Relaxed point defects in Al2Zn3AgLiMgO8 (P1)

Each is one defect in a periodic cell, named by the atoms that it adds and removes. Nearby atoms may have rearranged, and its site needn't be the most stable one. Unless it was free, the lattice is the bulk crystal's, which may come from another functional.

Li in place of one O atom (Ag4Al8Li5Mg4O31Zn12, charge +2, atomic moments summing to 0.6 μB), loosely relaxed in r2SCAN:
64
Lattice="-6.5498 5.4248 -5.1928 -6.582 -5.4248 5.1991 6.5498 5.485 5.1987" pbc="T T T"
O -5.718 4.453 -3.363
Zn -7.409 3.71 -2.596
Mg -4.096 3.688 -2.52
O -2.421 6.79 -0.826
O -2.439 1.091 -0.741
O -9.075 1.182 -0.715
O -7.12 3.637 -0.634
O -4.382 3.618 -0.593
O -5.749 0.707 -0.362
Zn -7.379 1.792 -0.049
Zn -4.089 1.774 -0.001
Zn -0.795 1.805 0.049
Al -5.752 4.535 0.009
Zn -10.746 1.818 0.073
Ag -2.467 4.61 0.129
Zn -4.154 7.227 0.066
Zn -0.887 7.142 0.258
Li -5.76 0.745 1.676
O -5.757 -1.105 1.77
O 0.812 4.438 1.848
O -5.788 4.501 1.789
O -10.463 1.801 2.023
O -4.09 1.786 2.041
O -1.046 1.775 2.003
O -3.941 7.212 2.039
O -7.424 1.811 2.059
O 2.616 7.279 2.118
O -2.525 -0.714 2.229
O -0.991 7.226 2.176
O -9.026 -0.703 2.32
Zn -7.471 3.766 2.356
O -2.501 4.708 2.438
Zn -7.379 -1.794 2.613
Mg -4.137 -1.805 2.605
Li 0.778 0.928 2.619
Al -8.974 1.04 2.623
Al -2.547 1.022 2.602
Zn -0.823 3.644 2.618
Mg -4.156 3.72 2.559
Li 0.805 6.324 2.648
Mg 2.416 3.64 2.657
Al -2.504 6.45 2.736
Li -5.756 1.976 3.444
O -2.55 1.352 4.352
O -4.858 3.459 4.417
O -5.781 -4.677 4.65
O -7.16 -1.792 4.58
O -4.452 -1.786 4.55
O 0.808 0.781 4.64
O -0.557 3.605 4.561
O 2.284 3.668 4.608
O -5.825 0.818 4.87
Ag 4.597 4.256 5.043
Ag -2.522 -0.852 5.231
Zn -0.824 1.771 5.229
Ag -2.646 4.377 5.232
Al 0.834 4.442 5.202
Al -5.799 -0.914 5.271
Al -5.842 4.613 5.293
Zn -4.131 1.791 5.386
O -1.025 1.784 7.215
O -2.552 -0.693 7.551
Li 0.766 0.967 7.792
Al -2.488 1.048 7.893

Li in place of one Al atom (Ag4Al7Li5Mg4O32Zn12, charge -1, atomic moments summing to 0.9 μB), relaxed in r2SCAN:
64
Lattice="-6.5498 5.4248 -5.1928 -6.582 -5.4248 5.1991 6.5498 5.485 5.1987" pbc="T T T"
O -5.717 4.377 -3.429
O -4.101 7.19 -3.248
Zn -7.358 3.612 -2.627
Mg -4.175 3.525 -2.547
O -9.021 1.173 -0.918
O -2.456 1.261 -0.825
O -7.129 3.593 -0.675
O -2.454 6.75 -0.681
O -5.748 0.685 -0.596
O -4.447 3.526 -0.607
Ag -2.489 4.643 -0.277
Zn -7.359 1.746 0.03
Zn -4.168 1.689 0.046
Zn -0.743 1.7 0.034
Al -5.781 4.472 0.033
Zn -4.188 7.19 -0.001
Zn -0.723 7.2 -0.016
Zn -10.688 1.744 0.053
O -5.742 -1.047 1.773
O -5.723 4.463 1.799
O 0.826 4.459 1.803
O -7.37 1.761 1.94
O -0.981 1.745 2.001
O -3.93 1.756 2.004
O -3.961 7.215 1.987
O -0.945 7.203 1.983
O -2.47 4.701 2.099
O -2.483 -0.766 2.313
Al -2.458 6.434 2.528
Zn -7.31 -1.881 2.638
Mg -4.124 -1.831 2.593
O -9.041 -0.994 2.576
Li -5.803 0.856 2.566
Li 0.863 0.865 2.55
Li -9.03 1.028 2.631
Al -2.46 0.975 2.62
Zn -7.364 3.564 2.572
Mg -4.102 3.647 2.586
Mg 2.427 3.565 2.605
Zn -0.818 3.66 2.576
Li 0.808 6.29 2.576
O -2.471 1.242 4.358
O -4.396 -1.835 4.518
O -7.046 3.608 4.536
O 2.072 3.595 4.532
O -5.75 -4.733 4.595
O -7.083 -1.88 4.611
O -5.717 0.722 4.643
O 0.774 0.716 4.634
O -4.295 3.67 4.561
O -0.678 3.668 4.57
Al -5.732 -0.95 5.232
Zn -4.14 1.799 5.207
Zn -0.8 1.79 5.198
Al -5.706 4.519 5.196
Al 0.742 4.512 5.198
Ag 4.084 4.452 5.205
Ag -2.484 -0.941 5.336
Ag -2.48 4.816 5.601
O -3.965 1.739 7.185
O -0.981 1.722 7.179
O -2.502 -0.757 7.615
Li 0.794 0.867 7.77
Al -2.477 0.998 7.836

Ag in place of one O atom (Ag5Al8Li4Mg4O31Zn12, charge +1), loosely relaxed in r2SCAN:
64
Lattice="-6.5498 5.4248 -5.1928 -6.582 -5.4248 5.1991 6.5498 5.485 5.1987" pbc="T T T"
O -5.715 4.236 -3.507
O -4.081 7.069 -3.125
Li -5.773 5.908 -2.835
Zn -7.363 3.557 -2.636
Mg -4.072 3.6 -2.623
O -2.39 1.315 -0.896
O -8.994 1.251 -0.795
O -2.433 6.692 -0.831
O -4.382 3.642 -0.695
O -7.093 3.666 -0.7
O -5.707 0.743 -0.582
O -12.242 0.687 -0.529
Al -5.724 4.576 -0.064
Zn -0.694 1.733 -0.009
Zn -7.3 1.815 0.002
Zn -4.106 1.792 -0.032
Ag -2.362 4.444 -0.013
Zn -0.731 7.198 -0.017
Zn -10.668 1.81 0.073
Zn -4.015 7.184 0.147
O -5.722 4.526 1.71
O -5.708 -0.949 1.776
O -3.835 1.803 1.93
O 0.774 4.307 1.858
O -7.567 1.755 1.966
O -0.815 1.799 2.039
O -0.992 7.167 1.969
O -3.959 7.314 2.066
O -9.018 -0.741 2.331
O -2.419 -0.717 2.277
O -2.648 4.8 2.299
Zn -1.048 3.84 2.414
Mg -4.188 3.639 2.549
Zn -7.395 3.72 2.463
Zn -7.317 -1.727 2.612
Li -5.78 0.882 2.597
Al -9.063 1.017 2.621
Al -2.376 1.023 2.589
Li 0.852 6.285 2.572
Mg -4.093 -1.715 2.662
Ag 3.236 4.17 2.664
Al -2.495 6.516 2.663
Mg 1.051 2.647 3.134
O -2.425 1.27 4.327
O -7.053 3.578 4.417
O -0.413 3.58 4.37
O -6.986 -1.861 4.549
O 0.861 0.85 4.492
O -4.338 3.595 4.485
O -4.252 -1.766 4.613
O 2.145 3.556 4.581
O -5.715 0.709 4.694
Al -5.713 4.46 5.128
Zn -4.123 1.772 5.184
Zn -0.8 1.809 5.227
Ag -2.385 4.51 5.243
Al 0.832 4.569 5.21
Ag 4.207 4.593 5.226
Al -5.657 -0.962 5.284
Ag -2.282 -0.74 5.566
O -3.909 1.814 7.156
O -0.906 1.864 7.17
Li 0.835 0.94 7.801
Al -2.404 1.111 7.752

Ag in place of one O atom (Ag5Al8Li4Mg4O31Zn12, charge +3), loosely relaxed in r2SCAN:
64
Lattice="-6.5498 5.4248 -5.1928 -6.582 -5.4248 5.1991 6.5498 5.485 5.1987" pbc="T T T"
O -5.689 4.43 -3.272
Zn -7.36 3.609 -2.532
Mg -4.042 3.586 -2.501
O -2.428 1.203 -0.852
O -2.303 6.858 -0.842
O -9.047 1.14 -0.719
O -5.674 0.683 -0.589
O -4.333 3.598 -0.6
O -7.111 3.603 -0.531
Zn -7.279 1.631 -0.102
Zn -4.124 1.727 0.014
Zn -0.78 1.78 0.021
Al -5.677 4.548 -0.036
Zn -4.096 7.213 0.04
Zn -10.647 1.848 0.102
Ag -2.404 4.417 0.197
Zn -0.849 6.504 0.414
Zn -7.548 3.74 1.685
O -5.763 4.507 1.738
O -5.718 -1.009 1.793
O 0.815 4.427 1.777
O -7.525 1.768 1.915
O -3.973 1.737 1.968
O -0.958 1.772 1.977
O -3.923 7.203 2.006
O -10.5 1.771 2.051
O -0.987 7.143 2.187
O -9.03 -0.741 2.327
O -2.433 -0.731 2.345
Li -5.727 0.811 2.523
O -2.57 4.648 2.459
Zn -7.34 -1.815 2.553
Mg -4.108 -1.823 2.567
Al -8.997 1.009 2.605
Li 0.81 0.961 2.649
Al -2.461 1.051 2.591
Mg -4.242 3.589 2.573
Zn -0.807 3.65 2.635
Li 0.89 6.282 2.644
Mg 2.417 3.641 2.655
Al -2.539 6.398 2.742
Ag -7.093 2.999 4.049
O -2.51 1.493 4.312
O -7.128 -1.826 4.519
O -4.374 -1.846 4.507
O -4.936 3.478 4.457
O 0.854 0.788 4.603
O 2.227 3.632 4.598
O -0.554 3.665 4.579
O -5.719 -4.635 4.673
O -5.783 0.682 4.665
Ag -2.585 -0.651 5.097
Al -5.73 -1.014 5.201
Zn -0.752 1.809 5.196
Al 0.839 4.511 5.227
Zn -4.207 1.738 5.259
Ag -2.6 4.412 5.268
Ag 4.175 4.601 5.27
Al -5.464 4.78 5.458
O -3.949 1.812 7.192
O -0.982 1.775 7.159
O -2.528 -0.727 7.509
Li 0.781 0.916 7.757
Al -2.46 1.029 7.795

Ag in place of one O atom (Ag5Al8Li4Mg4O31Zn12, charge -1), loosely relaxed in r2SCAN:
64
Lattice="-6.5498 5.4248 -5.1928 -6.582 -5.4248 5.1991 6.5498 5.485 5.1987" pbc="T T T"
O -5.778 4.372 -3.448
Mg -4.146 3.634 -2.604
Zn -7.366 3.588 -2.51
O -2.464 1.634 -1.126
O -9.013 1.276 -0.893
O -2.458 6.682 -0.882
O -4.443 3.557 -0.689
O -5.678 0.699 -0.607
O -5.71 6.139 -0.635
O -7.147 3.583 -0.548
Zn -10.73 1.633 -0.053
Zn -7.299 1.684 -0.06
Zn -4.05 1.707 -0.002
Zn -0.858 1.676 -0.027
Ag -2.446 4.445 0.002
Al -5.743 4.485 -0.014
Zn -4.117 7.201 0.008
Zn -0.779 7.17 -0.005
O -5.634 -1.03 1.745
O -5.642 4.477 1.747
O 0.655 4.49 1.741
O -10.573 1.535 1.931
O -7.508 1.592 1.922
O -3.932 1.777 2.015
O -0.97 1.754 2.02
O -3.951 7.247 1.979
O -0.963 7.198 1.969
O -2.521 4.737 2.298
O -9.029 -0.815 2.367
Mg 2.009 3.309 2.4
Zn -7.157 3.464 2.409
Li 0.736 0.723 2.537
Li -5.709 0.807 2.523
Li 0.844 6.316 2.547
Zn -7.298 -1.755 2.551
Al -9.028 0.932 2.591
Mg -4.101 3.652 2.603
Zn -0.92 3.668 2.592
Al -2.466 6.471 2.577
Al -2.467 0.998 2.699
Mg -4.118 -1.837 2.757
O -2.491 -0.771 2.804
Ag 3.984 4.529 3.309
O 2.08 3.503 4.345
O -2.468 1.4 4.408
O -7.041 3.48 4.399
O -7.066 -1.894 4.49
O -5.769 0.693 4.544
O -4.408 3.679 4.516
O -0.542 3.697 4.527
O -5.803 -4.75 4.575
O -4.377 -1.874 4.717
Zn -4.237 1.808 5.095
Zn -0.706 1.819 5.081
Al -5.787 -0.947 5.184
Al -5.824 4.488 5.166
Al 0.885 4.512 5.162
Ag -2.484 4.555 5.267
Ag -2.447 -0.844 5.791
Ag 4.207 4.729 5.779
O -4.035 1.897 7.036
O -0.882 1.89 7.034
Al -2.459 1.318 7.562
Li 0.757 0.891 7.736

Ag in place of one O atom (Ag5Al8Li4Mg4O31Zn12, charge -3), loosely relaxed in r2SCAN:
64
Lattice="-6.5498 5.4248 -5.1928 -6.582 -5.4248 5.1991 6.5498 5.485 5.1987" pbc="T T T"
O -5.772 4.547 -3.35
Zn -7.351 3.596 -2.62
Mg -4.24 3.758 -2.446
O -2.546 2.045 -1.091
O -9.034 1.173 -0.783
O -2.467 6.596 -0.79
O -5.768 0.651 -0.621
O -7.231 3.555 -0.642
O -4.585 3.609 -0.569
O -0.458 8.84 -0.35
Zn -0.86 1.699 -0.168
Zn -4.173 1.699 -0.093
Zn -10.724 1.686 0.041
Zn -7.352 1.739 0.079
Ag -2.512 4.368 0.078
Al -5.92 4.459 0.128
Zn -0.784 7.016 0.112
Zn -4.166 7.082 0.053
O -5.621 -1.088 1.764
O -0.944 1.749 1.844
O 0.844 4.393 1.784
O -4.004 1.735 1.883
O -5.663 4.422 1.875
O 2.367 7.505 1.907
O -7.348 1.161 1.979
O -10.559 1.629 2.022
O -3.904 7.143 2.019
O -0.968 7.129 2.077
O -2.475 -0.752 2.328
O -9.142 -0.778 2.426
Al -2.464 1.021 2.419
O -2.447 4.654 2.369
Li -5.596 0.666 2.545
Mg -4.06 -1.896 2.58
Zn -7.34 -1.625 2.624
Li 0.732 0.866 2.596
Al -9 0.973 2.649
Mg -4.063 3.585 2.642
Zn -0.803 3.592 2.575
Li 0.828 6.315 2.58
Mg 2.329 3.465 2.663
Al -2.45 6.378 2.69
Zn -7.041 3.014 2.814
O -2.509 1.696 4.038
O -4.373 -1.931 4.501
O -0.515 3.62 4.513
O -4.42 3.689 4.546
O -5.775 -4.743 4.604
O -7.032 -1.804 4.554
O -5.715 0.679 4.607
O 2.137 3.479 4.585
O 0.724 0.699 4.686
Ag 4.116 4.827 5.048
Ag -2.606 -0.552 5.128
Al -5.661 -0.979 5.213
Zn -4.155 1.795 5.155
Zn -0.897 1.759 5.158
Al 0.84 4.481 5.202
Al -5.779 4.518 5.276
Ag -2.436 4.448 5.361
O -0.991 2.027 7.102
Ag -2.092 -0.759 7.596
Al -2.631 1.513 7.66
Li 0.758 0.846 7.794

Ag in place of one O atom (Ag5Al8Li4Mg4O31Zn12, charge +2, atomic moments summing to 0.7 μB), loosely relaxed in r2SCAN:
64
Lattice="-6.5498 5.4248 -5.1928 -6.582 -5.4248 5.1991 6.5498 5.485 5.1987" pbc="T T T"
O -5.71 4.238 -3.491
O -4.069 7.109 -3.125
Li -5.773 5.919 -2.84
Zn -7.362 3.561 -2.64
Mg -4.077 3.595 -2.612
O -9.003 1.255 -0.791
O -2.394 1.304 -0.841
O -2.434 6.705 -0.831
O -7.075 3.658 -0.687
O -4.367 3.651 -0.679
O -5.7 0.749 -0.576
O -12.253 0.687 -0.516
Al -5.713 4.587 -0.061
Zn -7.299 1.793 -0.016
Zn -4.123 1.81 0.002
Zn -0.683 1.751 0.02
Ag -2.343 4.452 -0.011
Zn -0.737 7.172 0.012
Zn -10.68 1.787 0.069
Zn -4.016 7.194 0.151
O -5.747 4.532 1.719
O -5.71 -0.952 1.774
O 0.794 4.315 1.859
O -7.587 1.769 1.957
O -3.845 1.804 1.951
O -0.991 7.169 1.986
O -0.816 1.81 2.051
O -3.964 7.322 2.069
O -2.41 -0.713 2.228
O -9.023 -0.745 2.33
O -2.645 4.806 2.292
Zn -1.047 3.85 2.426
Zn -7.307 3.641 2.502
Zn -7.317 -1.725 2.601
Li -5.765 0.872 2.603
Al -9.074 1.011 2.625
Al -2.377 1.027 2.586
Mg -4.181 3.648 2.554
Li 0.837 6.286 2.582
Mg -4.091 -1.708 2.651
Al -2.502 6.52 2.665
Mg 1.049 2.654 3.143
O -2.427 1.259 4.334
O -7.054 3.576 4.45
O -0.403 3.583 4.374
O -6.979 -1.866 4.533
O 0.865 0.862 4.504
O -4.344 3.598 4.489
O -4.257 -1.762 4.627
O 2.165 3.582 4.559
O -5.718 0.716 4.692
Al -5.704 4.465 5.149
Ag 4.178 4.542 5.118
Zn -4.128 1.778 5.177
Zn -0.803 1.817 5.226
Ag -2.384 4.504 5.24
Al 0.84 4.574 5.209
Al -5.673 -0.951 5.283
Ag -2.33 -0.816 5.407
O -3.918 1.786 7.163
O -0.918 1.832 7.174
Ag -3.331 -1.273 7.735
Li 0.839 0.952 7.814
Al -2.416 1.178 7.816

Ag in place of one Mg atom (Ag5Al8Li4Mg3O32Zn12, charge -1), loosely relaxed in r2SCAN:
64
Lattice="-6.5498 5.4248 -5.1928 -6.582 -5.4248 5.1991 6.5498 5.485 5.1987" pbc="T T T"
O -5.767 4.364 -3.417
Zn -7.403 3.609 -2.581
Mg -4.141 3.593 -2.616
O -2.463 1.34 -0.892
O -2.472 6.706 -0.876
O -9.019 1.219 -0.832
O -4.457 3.556 -0.697
O -5.738 0.704 -0.573
O -7.174 3.61 -0.614
Zn -4.148 1.744 0.015
Zn -0.763 1.729 0.006
Zn -10.74 1.751 -0.036
Zn -7.344 1.752 0
Al -5.777 4.468 0.007
Zn -4.145 7.117 0.041
Zn -0.787 7.149 0.017
Ag -2.545 4.518 0.087
O 0.683 4.565 1.681
O -5.671 4.408 1.772
O -5.867 -0.873 1.867
O -10.585 1.5 1.886
O -7.577 1.733 1.968
O -0.975 1.713 1.975
O -3.932 1.754 1.983
O -3.97 7.108 2.031
O -1.007 7.201 1.984
O -2.504 -0.772 2.333
Mg -4.18 -1.838 2.367
O -9.073 -0.797 2.372
O -2.454 4.659 2.379
Li 0.814 0.841 2.547
Zn -0.754 3.618 2.547
Zn -7.392 -1.771 2.645
Li -5.792 0.902 2.593
Al -9.068 0.962 2.584
Al -2.463 0.963 2.619
Zn -7.295 3.6 2.579
Mg -4.093 3.618 2.636
Li 0.832 6.278 2.564
Al -2.466 6.409 2.635
Ag 2.476 3.647 2.81
O -4.509 -1.885 4.36
O -2.453 1.274 4.35
O -7.057 3.535 4.529
O -0.438 3.599 4.499
O -5.792 -4.765 4.598
O -7.184 -1.841 4.586
O -5.758 0.746 4.578
O 0.805 0.711 4.615
O -4.371 3.616 4.571
Al -5.784 -0.939 5.137
Zn -4.155 1.743 5.192
Zn -0.771 1.781 5.185
O 2.259 3.629 5.189
Al -5.753 4.486 5.214
Ag 4.25 4.659 5.158
Ag -2.382 4.505 5.283
Al 0.793 4.553 5.303
Ag -2.73 -1.033 5.351
O -3.932 1.793 7.153
O -0.925 1.873 7.152
O -2.171 -0.579 7.447
Li 0.796 0.865 7.766
Al -2.41 1.105 7.768

Ag in place of one Zn atom (Ag5Al8Li4Mg4O32Zn11, charge -1), relaxed in r2SCAN:
64
Lattice="-6.5498 5.4248 -5.1928 -6.582 -5.4248 5.1991 6.5498 5.485 5.1987" pbc="T T T"
O -5.678 4.491 -3.361
Zn -7.324 3.602 -2.691
Mg -4.133 3.624 -2.562
O -9.019 1.263 -0.851
O -2.459 1.349 -0.879
O -2.449 6.684 -0.864
O -7.035 3.557 -0.712
O -5.707 0.66 -0.595
O -4.368 3.573 -0.649
O -0.636 9.07 -0.288
Zn -10.7 1.74 0.016
Zn -7.307 1.729 -0.014
Zn -4.157 1.737 0.019
Zn -0.771 1.749 -0.002
Al -5.711 4.504 -0.019
Zn -4.137 7.15 0.023
Zn -0.769 7.177 0.008
Ag -2.434 4.499 0.094
O -5.526 4.602 1.707
O -5.697 -1.067 1.785
O 0.781 4.403 1.775
O -7.482 1.425 1.895
O -10.484 1.729 1.981
O -3.943 1.742 1.987
O -0.982 1.74 1.978
O -3.899 7.225 1.98
O -0.941 7.153 2.006
O -9.061 -0.826 2.378
O -2.455 -0.768 2.356
O -2.47 4.681 2.389
Zn -7.358 -1.813 2.57
Mg -4.086 -1.834 2.632
Li -5.762 0.82 2.562
Al -9.008 0.931 2.6
Li 0.814 0.874 2.564
Al -2.463 0.975 2.621
Ag -7.397 3.633 2.578
Mg -4.131 3.629 2.602
Zn -0.816 3.628 2.618
Mg 2.378 3.586 2.603
Li 0.828 6.288 2.563
Al -2.444 6.434 2.62
O -2.491 1.285 4.352
O -7.085 -1.848 4.523
O 2.096 3.537 4.527
O -4.489 3.615 4.52
O -5.758 -4.711 4.636
O -4.372 -1.83 4.568
O -5.754 0.718 4.629
O 0.802 0.745 4.56
O -0.592 3.614 4.58
Al -5.746 -0.951 5.206
Zn -0.79 1.747 5.195
Zn -4.181 1.788 5.196
Al 0.795 4.485 5.214
Ag 3.942 4.648 5.195
Al -5.785 4.538 5.264
Ag -2.547 4.552 5.281
Ag -2.328 -0.974 5.356
O -1.017 1.776 7.16
O -4.021 1.873 7.154
O -2.803 -0.587 7.511
Li 0.785 0.868 7.762
Al -2.55 1.097 7.785

Ag in place of one Al atom (Ag5Al7Li4Mg4O32Zn12, charge -2), loosely relaxed in r2SCAN:
64
Lattice="-6.5498 5.4248 -5.1928 -6.582 -5.4248 5.1991 6.5498 5.485 5.1987" pbc="T T T"
O -5.729 4.375 -3.425
Mg -4.166 3.504 -2.574
Zn -7.357 3.603 -2.617
O -9.024 1.363 -0.93
O -2.456 1.265 -0.826
O -7.123 3.634 -0.674
O -12.312 0.66 -0.621
O -5.734 0.662 -0.611
O -4.471 3.511 -0.644
O -2.465 6.636 -0.49
Ag -2.467 4.437 -0.073
Zn -4.172 1.695 0.045
Zn -0.736 1.69 0.035
Zn -10.728 1.754 0.017
Zn -7.324 1.758 -0.002
Al -5.759 4.488 0.025
Zn -4.192 7.18 0.007
Zn -0.736 7.185 -0.016
O -5.709 -1.045 1.784
O -5.676 4.518 1.787
O 0.779 4.525 1.798
O -6.981 1.914 1.875
O 2.061 1.917 1.877
O -1.006 1.741 1.996
O -3.907 1.753 2.001
O -3.989 7.22 2.01
O -0.931 7.207 2.004
O -9.027 -1.245 2.3
O -2.478 -0.768 2.342
Ag -9.038 1.149 2.381
O -2.477 4.704 2.356
Al -2.465 6.462 2.536
Zn -7.3 -1.898 2.617
Mg -4.11 -1.837 2.612
Li -5.67 0.834 2.599
Li 0.737 0.842 2.586
Al -2.46 0.971 2.639
Zn -7.325 3.649 2.594
Mg -4.115 3.635 2.606
Mg 2.372 3.643 2.621
Zn -0.811 3.651 2.591
Li 0.786 6.305 2.578
O -2.474 1.234 4.375
O -4.39 -1.789 4.525
O -4.372 3.599 4.548
O -7.045 -1.911 4.58
O -5.722 0.724 4.629
O 0.768 0.723 4.616
O -7.092 3.615 4.559
O -0.605 3.612 4.565
O 2.113 3.605 4.552
Al -5.747 -0.938 5.23
Zn -4.144 1.776 5.233
Zn -0.805 1.777 5.225
Al -5.726 4.498 5.202
Al 0.765 4.499 5.213
Ag 4.079 4.502 5.244
Ag -2.475 -0.976 5.364
Ag -2.488 4.839 5.381
O -3.997 1.679 7.2
O -0.952 1.652 7.189
O -2.507 -0.759 7.63
Li 0.813 0.875 7.767
Al -2.476 1.004 7.838

Ag in place of one Al atom (Ag5Al7Li4Mg4O32Zn12, charge -1, atomic moments summing to 1 μB), loosely relaxed in r2SCAN:
64
Lattice="-6.5498 5.4248 -5.1928 -6.582 -5.4248 5.1991 6.5498 5.485 5.1987" pbc="T T T"
O -5.713 4.376 -3.415
Mg -4.192 3.443 -2.568
Zn -7.357 3.617 -2.626
O -9.023 1.305 -0.887
O -2.457 1.251 -0.838
O -7.104 3.627 -0.679
O -2.468 6.854 -0.652
O -5.74 0.686 -0.6
O -4.423 3.544 -0.632
Ag -2.473 4.616 -0.12
Zn -4.154 1.704 0.041
Zn -0.763 1.708 0.033
Zn -10.761 1.787 0.016
Zn -7.297 1.787 0.01
Al -5.746 4.492 0.024
Zn -4.223 7.211 0.027
Zn -0.708 7.217 0
O -5.73 -1.041 1.789
O -5.674 4.488 1.788
O 0.783 4.484 1.795
O -7.109 1.875 1.918
O 2.187 1.873 1.913
O -0.994 1.743 1.997
O -3.916 1.751 1.999
O -3.956 7.218 1.998
O -0.957 7.208 1.988
O -9.02 -1.382 2.217
O -2.476 -0.766 2.337
O -2.473 4.703 2.309
Ag -9.044 0.889 2.479
Zn -7.259 -1.97 2.629
Mg -4.112 -1.823 2.592
Li -5.691 0.846 2.592
Li 0.757 0.847 2.579
Al -2.458 0.975 2.632
Mg -4.1 3.63 2.613
Zn -0.818 3.645 2.602
Mg 2.381 3.636 2.633
Zn -7.317 3.653 2.601
Li 0.791 6.277 2.575
Al -2.46 6.446 2.569
O -2.477 1.238 4.369
O -4.418 -1.799 4.508
O -5.763 -4.736 4.59
O -7.099 -1.872 4.589
O -5.731 0.735 4.637
O 0.777 0.733 4.624
O -7.06 3.632 4.561
O -4.327 3.639 4.569
O -0.649 3.644 4.585
O 2.083 3.622 4.558
Al -5.762 -0.931 5.227
Zn -4.141 1.789 5.23
Zn -0.812 1.785 5.22
Al -5.706 4.52 5.212
Al 0.742 4.519 5.218
Ag 4.082 4.482 5.232
Ag -2.483 -0.961 5.335
Ag -2.482 4.906 5.441
O -4.011 1.636 7.196
O -0.941 1.614 7.185
O -2.5 -0.789 7.614
Li 0.808 0.849 7.77
Al -2.478 0.973 7.827

Mg in place of one O atom (Ag4Al8Li4Mg5O31Zn12, charge +2), loosely relaxed in r2SCAN:
64
Lattice="-6.5498 5.4248 -5.1928 -6.582 -5.4248 5.1991 6.5498 5.485 5.1987" pbc="T T T"
O -5.706 4.48 -3.351
Zn -7.319 3.613 -2.696
Mg -4.141 3.663 -2.521
O -2.504 1.345 -0.862
O -9.06 1.315 -0.809
O -2.478 6.768 -0.822
O -5.798 0.713 -0.573
O -4.526 3.577 -0.619
O -7.327 3.715 -0.564
Zn -4.216 1.745 0.019
Zn -10.754 1.801 0.019
Zn -7.354 1.773 -0.005
Zn -0.781 1.765 -0.003
Ag -2.498 4.488 0.021
Al -5.848 4.496 0.055
Zn -4.188 7.126 0.058
Zn -0.809 7.075 0.126
O -5.807 -0.985 1.782
O -5.718 4.401 1.831
O 0.772 4.465 1.759
O -7.526 1.738 2.004
O -10.551 1.753 1.996
O -3.97 1.765 1.985
O -0.999 1.752 1.973
O -3.982 7.179 2.013
O -0.977 7.209 2.064
O -2.457 4.748 2.326
O -2.506 -0.792 2.411
O -9.08 -0.722 2.393
Mg -4.21 -1.856 2.466
Al -2.486 0.994 2.546
Zn -0.851 3.668 2.546
Zn -7.408 -1.757 2.613
Li -5.706 0.751 2.572
Li 0.746 0.843 2.613
Al -9.056 1.025 2.646
Mg -4.025 3.669 2.558
Li 0.789 6.334 2.588
Mg 2.125 3.497 2.716
Al -2.485 6.474 2.659
Zn -6.704 3.197 2.973
O -2.515 1.102 4.351
O -7.074 -1.833 4.546
O -4.3 -1.72 4.511
Mg -2.545 -0.876 4.468
O -4.451 3.627 4.472
O -0.629 3.622 4.508
O -5.768 -4.7 4.644
O -5.766 0.763 4.609
O 2.06 3.581 4.649
O 0.74 0.736 4.668
Ag 4.071 4.52 4.713
O -7.075 3.559 4.797
Al -5.736 -0.91 5.188
Zn -4.18 1.821 5.202
Zn -0.843 1.808 5.197
Al 0.697 4.531 5.22
Al -5.708 4.566 5.286
Ag -2.529 4.596 5.309
Ag -2.14 -1.148 7.053
O -4.025 1.881 7.166
O -1.015 1.853 7.167
Li 0.749 0.88 7.8
Al -2.532 1.196 7.788

Mg in place of one O atom (Ag4Al8Li4Mg5O31Zn12, charge +4), loosely relaxed in r2SCAN:
64
Lattice="-6.5498 5.4248 -5.1928 -6.582 -5.4248 5.1991 6.5498 5.485 5.1987" pbc="T T T"
O -5.73 4.429 -3.326
Zn -7.393 3.663 -2.513
Mg -4.063 3.657 -2.536
O -2.394 1.152 -0.83
O -2.092 7.007 -0.836
O -9.098 1.098 -0.601
O -4.354 3.612 -0.637
O -7.141 3.655 -0.502
O -5.685 0.697 -0.426
Zn -7.319 1.7 -0.145
Zn -4.056 1.764 -0.045
Zn -0.766 1.793 0.023
Al -5.674 4.567 -0.025
Zn -4.04 7.238 0.049
Zn -10.712 1.864 0.148
Ag -2.448 4.381 0.213
Zn -0.975 6.409 0.661
Zn -7.55 3.838 1.727
O -5.755 4.517 1.747
O -5.727 -1.076 1.771
Li -5.624 0.781 1.795
O 0.797 4.463 1.804
O -3.987 1.784 1.938
O -7.439 1.83 1.984
O -0.967 1.777 1.975
O -3.903 7.213 2.024
O -10.481 1.805 2.092
O -2.457 -0.707 2.287
O -9.02 -0.684 2.368
O -1 7.159 2.371
O -2.578 4.674 2.473
Zn -7.352 -1.802 2.575
Mg -4.111 -1.811 2.579
Li 0.812 0.974 2.645
Al -8.979 1.06 2.628
Al -2.484 1.067 2.565
Mg -4.244 3.621 2.6
Zn -0.818 3.644 2.621
Mg 2.412 3.67 2.655
Li 0.902 6.319 2.731
Al -2.58 6.408 2.854
Mg -6.708 2.161 3.773
O -2.551 1.543 4.294
O -5.259 3.374 4.368
O -7.151 -1.792 4.545
O -4.397 -1.815 4.529
O -0.542 3.639 4.546
O -5.722 -4.641 4.646
O 0.896 0.807 4.614
O 2.267 3.639 4.595
O -5.877 0.754 4.817
Ag -2.615 -0.597 5.09
Al -5.752 -0.978 5.227
Zn -0.748 1.793 5.186
Al 0.848 4.454 5.206
Ag 4.337 4.464 5.173
Zn -4.199 1.787 5.311
Ag -2.56 4.345 5.31
Al -5.634 4.729 5.378
O -0.992 1.792 7.149
O -3.949 1.853 7.231
O -2.541 -0.702 7.517
Li 0.78 0.954 7.744
Al -2.457 1.05 7.809
